Relaxed structures from a DFT study of an N vacancy near the interface of Si3N4 on Si(111)

They can include metastable forms and reference structures, such as a clean host or a free molecule. Learned potentials proposed many of the starting structures, and made any amorphous part.

A periodic cell (H25N82Si172, charge -1), relaxed in HSE06:
279
Lattice="11.5491 0 0 0 13.3358 0 -0.9832 0.6514 26.3475" pbc="T T T"
Si 11.228 6.802 0.238
Si 7.412 6.495 0.411
Si 1.61 3.369 0.498
Si 3.659 6.907 0.556
Si 11.246 0.257 0.743
Si 5.296 3.589 0.711
Si 1.826 10.224 0.663
Si 5.712 10.187 0.711
Si 3.508 0.191 0.771
Si 9.365 10.203 0.93
Si 9.348 3.233 1.015
Si 1.651 5.703 1.099
Si 7.477 0.144 1.157
Si 9.438 5.6 1.217
Si 11.399 9.018 1.287
Si 7.497 8.829 1.379
Si 3.705 9.085 1.439
Si 5.472 5.752 1.541
Si 1.61 12.403 1.521
Si 3.5 2.386 1.572
Si 7.252 2.431 1.64
Si 5.461 12.377 1.56
Si 11.357 2.351 1.722
Si 9.437 12.394 1.797
Si 1.668 5.699 3.613
Si 9.388 5.743 3.705
Si 11.348 9.034 3.724
Si 7.472 8.981 3.78
Si 3.649 9.057 3.804
Si 3.563 2.393 3.917
Si 5.531 5.743 3.89
Si 1.646 12.408 3.885
Si 5.49 12.408 3.897
Si 7.383 2.422 3.963
Si 11.311 2.391 4.025
Si 9.433 12.392 4.079
Si 1.707 7.902 4.52
Si 3.567 4.633 4.61
Si 7.485 4.658 4.649
Si 11.295 4.659 4.593
Si 9.423 7.927 4.58
Si 7.431 11.245 4.598
Si 3.581 11.27 4.62
Si 5.485 1.288 4.723
Si 9.335 1.308 4.742
Si 5.541 7.957 4.662
Si 11.342 11.221 4.693
Si 1.674 1.271 4.756
Si 1.705 7.909 6.919
Si -0.247 4.62 6.972
Si 3.593 4.609 7.002
Si 7.47 4.631 7.005
Si 9.396 7.945 6.95
Si 5.529 7.96 7.018
Si -0.225 11.28 7.029
Si 3.601 11.28 6.96
Si 7.423 11.283 6.972
Si 1.686 1.283 7.097
Si 5.516 1.293 7.066
Si 9.346 1.29 7.091
Si -0.228 6.828 7.746
Si 1.699 10.144 7.712
Si 9.362 10.174 7.703
Si 1.656 3.527 7.838
Si 5.551 3.531 7.833
Si 9.372 3.512 7.846
Si 3.615 6.814 7.795
Si 7.455 6.846 7.773
Si 5.508 10.189 7.798
Si -0.257 13.523 7.845
Si 3.615 13.476 7.807
Si 7.414 13.495 7.867
Si 1.699 10.182 10.033
Si 9.359 10.184 10.026
Si -0.227 6.819 10.098
Si 7.428 6.834 10.126
Si 3.635 13.473 10.138
Si 1.651 3.529 10.219
Si 5.583 3.522 10.229
Si 9.356 3.487 10.229
Si 3.635 6.787 10.168
Si 5.502 10.194 10.16
Si -0.25 13.56 10.214
Si 7.407 13.492 10.261
Si -0.243 9.081 10.703
Si 3.622 2.375 10.828
Si 3.565 9.027 10.835
Si 7.452 9.07 10.829
Si 9.361 5.742 10.877
Si 1.697 12.398 10.874
Si 9.379 12.372 10.882
Si 1.688 5.762 11.014
Si -0.272 2.453 11.122
Si 5.563 5.729 11.107
Si 5.477 12.369 11.113
Si 7.455 2.361 11.164
Si -0.271 9.09 12.989
Si 3.619 2.374 13.13
Si 3.474 9.047 13.148
Si 7.399 9.092 13.146
Si 9.352 5.816 13.202
Si 9.384 12.355 13.204
Si 1.672 12.459 13.209
Si 1.771 5.812 13.406
Si 5.399 12.333 13.549
Si -0.29 2.586 13.562
Si 5.608 5.741 13.56
Si 7.481 2.323 13.651
Si 9.37 8.066 13.862
Si -0.199 11.261 13.885
Si 1.679 1.377 14.023
Si 5.437 8.098 13.995
Si 7.448 11.259 14.009
Si 3.648 4.497 14.101
Si 1.521 8.069 14.079
Si -0.262 5.053 14.223
Si 3.387 11.125 14.168
Si 9.541 1.076 14.297
Si 5.332 1.232 14.339
Si 7.648 4.667 14.384
H 7.629 11.058 15.478
N 9.689 8.255 15.563
N 5.387 8.699 15.616
N 0.147 11.232 15.621
N 1.981 1.448 15.726
N 3.538 3.894 15.703
H 7.137 2.172 15.836
N -0.554 5.884 15.831
N 1.026 8.436 15.793
N 2.999 10.452 15.803
N 9.846 13.601 15.857
H 9.318 9.101 15.975
N 4.803 1.256 16.065
N 8.107 4.805 16.079
H 6.138 8.356 16.21
Si 3.357 2.251 16.307
Si -0.447 7.635 16.326
Si 1.325 10.107 16.311
H 1.543 0.793 16.376
Si 4.304 9.573 16.62
H -0.282 3.183 16.719
Si 9.735 5.02 16.69
Si -0.589 12.405 16.652
N 7.184 2.252 16.85
N 10.301 3.405 16.92
Si 8.77 13.398 17.209
Si 7.12 3.946 17.318
Si 4.022 4.393 17.305
N 7.052 13.021 17.279
Si 5.953 1.159 17.383
N 5.63 4.597 17.528
H 3.212 7.646 17.51
H 8.271 7.807 17.454
H 3.517 12.418 17.555
H 1.971 5.398 17.676
N 5.223 10.581 17.656
N 9.666 11.934 17.661
N 0.652 13.059 17.716
N 3.666 8.51 17.787
N 3.253 2.867 17.89
N 10.832 8.165 18.042
N 0.996 10.399 18.011
Si 6.624 11.498 18.034
N 2.9 5.504 18.065
H 0.292 0.536 18.207
N 9.626 5.809 18.208
Si 9.661 2.743 18.355
N 9.415 1.059 18.454
Si 9.258 7.427 18.474
N 7.857 10.355 18.522
N 3.221 12.153 18.487
N 8.187 3.631 18.707
Si 1.557 11.933 18.687
N 5.118 1.431 19.007
H 10.156 5.383 18.956
Si 0.086 9.334 19.022
Si 9.234 11.225 19.12
Si 4.454 11.149 19.155
H 0.14 3.554 19.271
Si 4.434 8.367 19.304
N 6.105 8.111 19.398
H 7.332 1.091 19.524
Si 3.749 2.558 19.456
N -0.615 2.937 19.534
N 5.887 12.055 19.474
Si 7.401 9.189 19.653
Si 3.038 5.564 19.776
Si 8.684 0.681 19.945
H 1.622 1.731 19.921
N 8.476 7.787 19.979
N 10.367 10.197 19.988
N 3.659 7.121 20.128
Si 5.555 13.57 20.144
N 4.109 9.821 20.245
N 4.053 4.157 20.274
Si 7.811 4.201 20.25
N 6.614 5.42 20.317
N 1.173 8.996 20.349
N 8.588 12.334 20.306
Si 6.931 7.02 20.448
N 1.504 11.961 20.419
N 2.418 1.991 20.496
N 1.493 6.1 20.632
Si 2.186 7.683 20.843
Si 10.339 3.183 21.108
N 9.28 4.572 21.069
N 9.14 1.826 21.166
Si 5.499 4.422 21.224
N 7.213 9.921 21.192
N 4.35 12.934 21.235
N 6.764 3.243 21.265
Si 1.375 10.48 21.336
N 6.535 0.642 21.527
Si 2.751 12.511 21.596
Si 10.244 10.171 21.732
Si 7.718 11.53 21.67
N 0.323 3.935 21.895
Si 7.573 1.933 21.967
Si 3.779 9.67 22
Si 0.676 5.586 22.058
Si 2.044 1.958 22.212
N 6.592 7.346 22.151
H 9.059 8.065 22.254
N 2.733 10.938 22.321
N 2.769 8.283 22.353
Si 6.585 8.974 22.508
N 0.156 10.463 22.493
Si 5.471 13.116 22.536
N 9.112 11.144 22.565
Si 9.397 5.014 22.702
N 2.404 13.667 22.747
N 9.667 8.64 22.839
N 5.149 4.98 22.861
N -0.818 6.146 22.871
N 5.082 9.566 23.04
N 6.535 11.886 22.976
H 2.694 5.563 23.103
N 0.57 1.87 23.198
N 3.306 2.672 23.25
N 9.891 3.497 23.442
N 1.779 5.937 23.35
Si 6.417 6.115 23.397
Si 0.04 3.455 23.544
N 7.995 5.447 23.459
N 7.778 1.75 23.648
Si 2.09 7.596 23.784
Si 8.899 9.961 23.797
Si 3.282 1.054 24.01
Si 4.382 3.826 23.996
Si 10.621 7.486 23.973
N 4.929 13.851 23.982
N 0.569 8.31 24.132
N 7.297 9.532 24.053
Si 5.953 10.655 24.051
Si 0.264 10.024 24.158
Si 6.322 1.449 24.552
Si 9.067 2.492 24.6
N 5.573 2.916 24.843
N 10.215 10.175 24.841
Si 0.579 1.639 24.906
H 4.046 7.891 25.003
H 1.991 11.395 24.965
N 6.517 6.436 25.122
N 0.61 3.424 25.186
H 6.27 3.549 25.227
Si 8.116 5.473 25.212
N 3.07 7.688 25.18
H 4.952 12.236 25.209
H 3.378 5.525 25.328
N 1.133 10.954 25.263
H 10.171 11.068 25.313
N 2.166 0.949 25.379
N 10.358 1.355 25.353
N 3.868 4.643 25.401
N 5.088 11.238 25.376
N 8.363 3.716 25.623
H 7.584 13.22 25.616
H 8.2 11.243 25.832
N 6.999 0.67 25.863

A periodic cell (H50N165Si344, charge +1), relaxed in HSE06:
559
Lattice="11.5491 13.3358 0 -11.5491 13.3358 0 -0.9832 0.6514 26.3475" pbc="T T T"
Si -0.356 20.118 0.168
Si -4.141 19.701 0.422
Si 1.542 3.386 0.538
Si -4.117 6.503 0.46
Si -0.408 6.682 0.468
Si 3.61 6.885 0.545
Si 1.629 16.71 0.499
Si 3.632 20.264 0.555
Si 1.8 23.545 0.645
Si -5.861 10.212 0.718
Si 1.796 10.152 0.66
Si 5.684 10.164 0.699
Si 11.223 13.637 0.727
Si 5.279 16.93 0.713
Si -8.053 13.531 0.782
Si 3.517 13.501 0.784
Si -0.277 13.578 0.757
Si -6.373 16.921 0.811
Si -2.227 10.225 0.922
Si -2.23 23.536 0.899
Si -2.228 3.387 1.002
Si 7.499 13.507 1.145
Si -2.164 16.637 1.059
Si 1.621 19.044 1.084
Si 1.633 5.683 1.204
Si -4.061 13.522 1.175
Si -0.208 22.335 1.21
Si 7.476 8.789 1.341
Si -0.229 8.991 1.263
Si -4.074 8.849 1.39
Si -2.124 18.974 1.369
Si -7.862 9.105 1.451
Si 3.688 9.058 1.455
Si -9.968 12.406 1.502
Si 1.616 12.355 1.521
Si 5.489 12.37 1.545
Si -6.117 19.09 1.544
Si 5.449 19.093 1.533
Si -2.223 5.665 1.599
Si -6.082 12.407 1.567
Si 3.498 15.704 1.581
Si 7.252 15.8 1.613
Si -0.271 2.388 1.739
Si -8.144 15.699 1.652
Si -0.168 15.69 1.734
Si -4.293 15.8 1.685
Si -2.11 12.406 1.798
Si 9.435 12.389 1.79
Si 1.66 19.031 3.604
Si 1.663 5.689 3.683
Si -0.225 9.009 3.719
Si -0.221 22.342 3.677
Si -4.101 8.979 3.793
Si 3.637 9.041 3.816
Si 7.45 8.952 3.757
Si -2.167 19.048 3.768
Si 3.635 22.389 3.811
Si -2.2 5.713 3.937
Si -9.919 12.395 3.873
Si -6.066 12.405 3.906
Si 1.645 12.382 3.885
Si 5.493 12.396 3.886
Si 3.559 15.717 3.921
Si 7.383 15.751 3.949
Si -6.046 19.068 3.903
Si 5.512 19.082 3.891
Si -0.258 2.377 4.046
Si -8.023 15.716 3.98
Si -4.19 15.75 4.007
Si -0.233 15.707 4.038
Si -2.122 12.384 4.08
Si 9.428 12.377 4.072
Si 1.692 7.903 4.545
Si 1.69 21.233 4.511
Si -2.15 7.949 4.625
Si -4.124 11.243 4.606
Si 7.428 11.225 4.583
Si -7.98 11.267 4.618
Si 3.585 11.258 4.621
Si -0.235 17.973 4.605
Si 3.556 17.96 4.606
Si -2.14 21.258 4.567
Si -0.238 4.628 4.663
Si 3.557 4.62 4.658
Si 5.528 7.946 4.673
Si -6.025 7.954 4.676
Si -0.213 11.203 4.689
Si -6.087 14.61 4.746
Si 5.487 14.612 4.712
Si -4.094 17.985 4.669
Si 7.417 17.958 4.718
Si -0.214 24.53 4.672
Si -9.904 14.58 4.78
Si -2.215 14.633 4.75
Si 1.68 14.582 4.759
Si 9.321 14.626 4.752
Si 1.69 7.907 6.938
Si 1.689 21.237 6.91
Si -2.168 21.261 6.944
Si -0.261 4.606 7.028
Si -2.173 7.939 6.989
Si 5.517 7.95 7.027
Si -6.035 7.954 7.028
Si -7.961 11.271 6.961
Si -4.137 11.276 6.981
Si -0.236 11.266 7.029
Si 3.594 11.268 6.963
Si 7.413 11.264 6.962
Si -7.966 17.936 7.039
Si -0.259 17.946 6.984
Si 3.579 17.938 7
Si -4.091 17.961 7.025
Si -0.235 24.596 7.013
Si -9.885 14.601 7.117
Si -6.045 14.619 7.087
Si -2.213 14.617 7.099
Si 1.679 14.603 7.1
Si 5.509 14.616 7.06
Si 9.33 14.61 7.1
Si 7.438 17.948 7.059
Si 1.689 10.141 7.723
Si -2.197 10.172 7.718
Si -0.236 20.157 7.743
Si -2.195 23.494 7.691
Si 1.687 23.469 7.709
Si -4.114 6.839 7.793
Si -0.237 6.825 7.765
Si 3.604 6.811 7.808
Si -6.051 10.183 7.801
Si 5.502 10.179 7.801
Si -7.948 13.463 7.813
Si -0.263 13.509 7.845
Si 3.611 13.464 7.807
Si 1.65 16.849 7.835
Si -6.005 16.856 7.849
Si 3.6 20.143 7.79
Si -4.104 20.176 7.78
Si -0.273 26.835 7.848
Si -2.194 3.492 7.868
Si 1.65 3.509 7.862
Si -4.141 13.486 7.875
Si 7.403 13.476 7.864
Si -2.184 16.838 7.852
Si 5.523 16.845 7.851
Si -2.201 10.177 10.04
Si 1.685 10.177 10.046
Si -2.2 23.505 10.018
Si 1.685 23.507 10.033
Si -4.137 6.826 10.142
Si -0.237 6.815 10.113
Si -7.924 13.459 10.141
Si 3.627 13.462 10.14
Si -0.237 20.148 10.095
Si -4.13 20.163 10.132
Si -2.207 3.472 10.245
Si 1.643 3.517 10.236
Si 3.623 6.784 10.177
Si -6.055 10.186 10.164
Si 5.495 10.184 10.165
Si -11.812 13.543 10.216
Si -0.258 13.549 10.216
Si -2.202 16.814 10.234
Si 5.561 16.843 10.239
Si -5.973 16.85 10.24
Si 1.641 16.856 10.216
Si 3.621 20.118 10.16
Si -4.148 13.482 10.269
Si 7.396 13.476 10.259
Si -0.255 9.075 10.72
Si -0.255 22.407 10.707
Si 3.557 9.024 10.84
Si -4.105 9.062 10.839
Si -7.932 15.697 10.824
Si 3.606 15.697 10.835
Si -4.101 22.398 10.832
Si 3.557 22.357 10.829
Si -2.197 5.734 10.873
Si -9.861 12.386 10.871
Si -2.176 12.364 10.89
Si 1.691 12.392 10.881
Si 9.368 12.356 10.878
Si -2.194 19.072 10.87
Si 1.68 5.754 11.016
Si 1.681 19.09 11.002
Si -0.28 2.436 11.122
Si -6.076 12.36 11.114
Si 5.471 12.358 11.116
Si -0.277 15.778 11.115
Si -5.995 19.062 11.104
Si 5.542 19.056 11.1
Si -4.098 15.688 11.165
Si 7.44 15.68 11.16
Si -0.288 9.08 13.009
Si -0.286 22.417 12.997
Si -7.932 15.696 13.122
Si 3.602 15.697 13.136
Si 3.471 22.386 13.143
Si -2.203 5.802 13.193
Si 3.466 9.048 13.153
Si -4.158 9.082 13.156
Si -2.172 12.343 13.213
Si 9.373 12.342 13.201
Si -9.883 12.451 13.205
Si 1.665 12.454 13.218
Si -2.199 19.139 13.193
Si -4.153 22.419 13.15
Si 1.768 5.807 13.405
Si 1.772 19.147 13.392
Si -6.15 12.326 13.549
Si 5.583 19.07 13.544
Si -0.297 2.569 13.557
Si 5.395 12.322 13.553
Si -4.071 15.649 13.649
Si 7.463 15.642 13.641
Si -0.295 15.908 13.552
Si -5.951 19.079 13.551
Si -2.192 8.044 13.879
Si -0.202 11.254 13.896
Si -2.187 21.382 13.874
Si -0.203 24.592 13.882
Si -6.121 8.09 13.989
Si 5.433 8.1 13.994
Si -4.105 11.249 14.017
Si 7.445 11.249 14.014
Si -9.871 14.704 14.013
Si 1.669 14.706 14.032
Si 1.52 8.064 14.079
Si -7.899 17.824 14.077
Si 3.636 17.823 14.101
Si 1.525 21.406 14.067
Si -0.262 5.035 14.208
Si -8.161 11.126 14.165
Si 3.386 11.123 14.175
Si -0.252 18.374 14.195
Si -3.93 4.658 14.335
Si -2.008 14.401 14.297
Si 9.529 14.401 14.286
Si -6.211 14.56 14.334
Si 5.316 14.554 14.342
Si -3.915 17.999 14.356
H -3.928 11.054 15.489
H 7.628 11.051 15.484
N -1.884 8.223 15.599
N -6.171 8.691 15.612
N 5.397 8.723 15.61
N 0.149 11.222 15.634
N -1.874 21.559 15.594
N 0.146 24.563 15.621
N -9.562 14.778 15.715
N 1.958 14.795 15.74
N -7.992 17.217 15.679
N 3.519 17.231 15.709
N -0.564 5.879 15.817
N 1.028 8.433 15.8
N -8.547 10.457 15.806
N 3.002 10.453 15.817
N 9.838 13.584 15.848
H -4.393 15.509 15.83
H 7.08 15.506 15.804
N -0.54 19.215 15.807
N 1.035 21.776 15.789
N -1.691 13.587 15.859
N -3.492 4.824 16.033
H -2.191 9.118 15.964
H -2.176 22.456 15.959
N -6.738 14.583 16.063
N 4.779 14.577 16.071
N -3.457 18.157 16.054
H -5.418 8.346 16.201
H 6.171 8.409 16.188
Si -0.435 7.621 16.314
Si 1.329 10.106 16.324
Si -8.185 15.58 16.289
Si 3.343 15.587 16.315
Si -0.422 20.959 16.303
Si 1.329 23.45 16.314
H -10.002 14.128 16.368
H 1.54 14.121 16.383
Si -1.866 5.031 16.63
Si -7.242 9.575 16.615
Si 4.311 9.579 16.624
Si -1.825 18.359 16.632
Si -0.585 25.741 16.649
H -0.329 3.212 16.662
Si -0.576 12.398 16.667
H -0.305 16.517 16.667
N -1.305 3.412 16.838
N -4.363 15.602 16.843
N 7.142 15.606 16.814
N -1.27 16.744 16.866
Si -2.763 13.387 17.208
Si 8.764 13.37 17.193
N -4.485 13.031 17.282
N 7.042 13.025 17.274
Si -4.432 17.295 17.298
Si 7.077 17.298 17.269
Si -7.514 17.729 17.27
Si 3.999 17.737 17.307
Si -5.585 14.502 17.375
Si 5.94 14.5 17.381
H 3.254 7.625 17.506
H -3.378 7.926 17.544
H -8.024 12.428 17.548
N -5.914 17.952 17.527
N 5.604 17.968 17.533
H 3.211 20.985 17.51
H -3.368 21.204 17.537
H 2.001 5.443 17.633
H 3.525 12.42 17.585
N -6.314 10.576 17.658
N 5.23 10.572 17.682
N -1.872 11.928 17.68
N 0.662 13.049 17.74
N -10.898 13.069 17.712
H 1.947 18.745 17.697
N -1.876 25.258 17.664
N 3.687 8.5 17.787
N 3.668 21.849 17.787
N -8.289 16.208 17.87
N 3.258 16.204 17.903
N 2.935 5.532 18.013
N -0.713 8.168 18.05
N 1.002 10.398 18.028
Si -4.925 11.516 18.033
Si 6.619 11.514 18.038
N -0.698 21.511 18.043
N 0.997 23.751 18.018
N -2.009 5.838 18.147
N 2.877 18.842 18.084
H -11.242 13.899 18.186
H 0.312 13.877 18.211
N -1.941 19.162 18.154
Si -1.932 2.736 18.27
Si -1.895 16.094 18.311
Si -2.288 7.466 18.395
N -2.118 14.408 18.434
N 9.38 14.395 18.422
Si -2.256 20.786 18.382
N -3.693 10.377 18.544
N 7.86 10.369 18.524
N -8.321 12.162 18.48
N 3.231 12.15 18.517
N -3.395 3.634 18.644
Si 1.566 11.928 18.718
Si -9.986 11.956 18.689
N -3.362 16.987 18.692
H -1.512 5.398 18.912
H -1.317 18.777 18.854
Si 0.09 9.343 19.044
N -6.412 14.773 19.008
N 5.133 14.772 19.027
Si 0.091 22.696 19.04
H 0.116 3.567 19.124
Si -7.095 11.151 19.144
Si -2.298 11.229 19.148
Si -2.3 24.565 19.134
Si 4.464 11.148 19.18
H 0.189 16.875 19.173
Si -7.127 8.378 19.304
Si 4.454 8.374 19.297
N -0.612 2.924 19.405
N -5.432 8.128 19.397
Si -7.789 15.883 19.426
N -5.4 21.453 19.393
N -5.671 12.066 19.473
N 5.897 12.061 19.492
H 7.329 14.436 19.54
H -4.184 14.453 19.525
Si 3.764 15.899 19.465
N -0.609 16.332 19.465
Si 3.069 5.579 19.719
Si -4.212 9.272 19.691
Si -4.184 22.6 19.674
Si 3.024 18.912 19.792
Si -2.83 14.028 19.931
Si 8.69 14.02 19.931
H -9.94 15.149 19.9
N -3.082 7.797 20.002
N -1.195 10.168 20.013
H 1.689 14.946 19.963
N -3.047 21.123 19.986
N -1.203 23.509 20.011
N 3.715 7.116 20.138
N 3.663 20.466 20.143
Si -3.773 4.186 20.182
N -7.427 9.827 20.25
Si -5.969 13.581 20.153
Si 5.594 13.583 20.172
N -7.502 17.49 20.233
Si -3.742 17.538 20.236
N -4.949 5.428 20.318
N 4.142 9.802 20.265
N 8.597 12.345 20.299
N -2.939 12.354 20.318
N 4.045 17.505 20.299
N -4.948 18.761 20.303
N 1.191 8.997 20.357
N -10.02 12 20.423
N 1.181 22.365 20.365
N 1.528 6.108 20.521
Si -4.721 7.029 20.49
N 1.532 11.956 20.456
N -9.116 15.305 20.474
N 2.448 15.328 20.517
Si -4.668 20.353 20.461
N 1.474 19.476 20.64
Si 2.212 7.685 20.824
H -2.472 7.903 20.817
H -2.434 21.225 20.798
N -2.277 4.53 20.942
Si 2.187 21.048 20.859
Si -1.181 3.176 20.979
Si -1.179 16.575 21.032
N -2.365 15.202 21.133
N 9.178 15.167 21.145
N -2.292 17.914 21.079
N 7.248 9.941 21.213
N -4.343 9.965 21.225
N 6.76 16.572 21.234
Si -6.076 17.752 21.177
Si 5.497 17.757 21.238
N -7.165 13.004 21.279
N 4.388 12.967 21.273
N -4.805 16.58 21.251
Si 1.381 10.474 21.379
Si 1.373 23.862 21.35
N -4.948 13.979 21.524
Si -8.768 12.541 21.606
Si 2.795 12.492 21.63
N 6.605 13.971 21.569
Si -3.796 11.58 21.718
Si 7.739 11.576 21.697
N 0.32 3.917 21.774
Si -1.325 10.115 21.789
Si -1.326 23.486 21.794
Si 0.657 5.578 21.885
Si -3.927 15.291 21.922
N 0.284 17.312 21.873
Si 3.794 9.621 22.032
Si -7.765 9.684 22.017
Si 7.62 15.305 21.969
Si 0.6 18.968 22.039
N -5.019 7.376 22.163
Si -9.473 15.31 22.183
Si 2.111 15.274 22.229
N -4.871 20.691 22.165
N 2.772 10.913 22.34
N -8.797 10.967 22.32
N 2.739 8.242 22.374
N 2.766 21.633 22.375
Si -2.119 5.045 22.53
N -0.838 6.213 22.522
N 0.164 10.437 22.524
N 0.159 23.868 22.498
Si -4.941 9.003 22.554
N -2.417 11.184 22.604
Si 5.508 13.139 22.574
Si -6.035 13.191 22.567
Si -4.872 22.327 22.55
N -2.43 24.552 22.593
Si -2.198 18.305 22.738
N -1.933 8.712 22.764
N -9.104 13.703 22.771
N 2.458 13.658 22.786
N -6.473 18.384 22.795
N -0.928 19.516 22.831
N -1.897 22.09 22.833
N 5.191 18.33 22.885
H 2.618 5.517 23.044
N 5.123 9.502 23.048
N -5.006 11.941 23.026
N 6.522 11.871 22.996
N -6.46 9.6 23.059
H 2.58 18.88 23.139
N 0.629 15.242 23.189
N -10.912 15.295 23.207
N -8.197 16.061 23.207
N -3.49 5.518 23.327
N 1.688 5.87 23.264
N 3.356 16.016 23.267
Si -5.161 19.459 23.326
N -1.587 3.637 23.426
Si -5.087 6.124 23.398
N -3.744 18.477 23.386
N 1.678 19.296 23.363
Si 0.106 3.555 23.492
Si 0.086 16.822 23.534
N -1.611 16.867 23.522
N -3.69 15.137 23.615
Si -1.063 7.482 23.653
N 7.831 15.252 23.666
Si 1.978 7.531 23.776
Si -2.635 9.94 23.793
Si -1.017 20.933 23.822
Si 2.031 20.954 23.79
Si -2.615 23.345 23.818
Si -7.183 17.244 23.934
N 5.001 13.908 24.02
N -6.546 14.049 23.994
Si 3.338 14.399 24.04
Si -8.248 14.46 24.021
Si 4.408 17.189 24.015
N 0.433 8.203 24.135
N -4.258 9.567 24.083
Si 5.945 10.638 24.065
Si -5.595 10.692 24.07
N 0.511 21.674 24.111
N -4.227 22.888 24.096
Si 0.198 9.939 24.181
Si 0.239 23.403 24.156
Si -5.119 14.916 24.524
Si -2.414 2.684 24.596
Si 6.383 14.875 24.565
Si -2.356 15.769 24.613
N -5.647 16.611 24.751
N -1.369 10.171 24.912
Si 0.647 14.996 24.897
Si -10.941 15.08 24.913
N 5.619 16.326 24.887
Si -4.264 17.903 24.9
N -1.326 23.649 24.896
Si -3.19 5.708 25.008
H 3.937 7.802 24.964
H 2.051 11.147 24.984
H -9.448 11.243 25
H 3.961 21.387 24.988
N -1.86 6.875 25.133
N -5.113 19.469 25.146
N 0.652 3.521 25.184
N -4.808 6.459 25.16
N 2.957 7.651 25.167
H 4.938 12.23 25.213
N 0.654 16.769 25.186
H 6.298 17.003 25.23
N 3.031 21.033 25.177
N 1.141 10.818 25.276
H -1.397 11.096 25.32
H -6.563 12.296 25.261
H 3.382 18.9 25.328
N 1.178 24.267 25.265
H -1.358 24.583 25.286
N -1.172 1.492 25.358
N 5.043 11.227 25.363
N -6.476 11.29 25.386
N 2.206 14.295 25.392
N -9.355 14.378 25.391
N -1.121 14.671 25.356
N -7.833 17.698 25.439
H -8.848 17.762 25.382
N 3.879 18.022 25.403
N -3.008 4.043 25.605
H -4.032 13.306 25.594
H 7.689 13.335 25.604
H -5.945 16.59 25.742
N -3.122 16.946 25.685
H -3.4 11.279 25.835
H 8.131 11.273 25.82
N 7.105 14.118 25.867
N -4.51 14.156 25.875
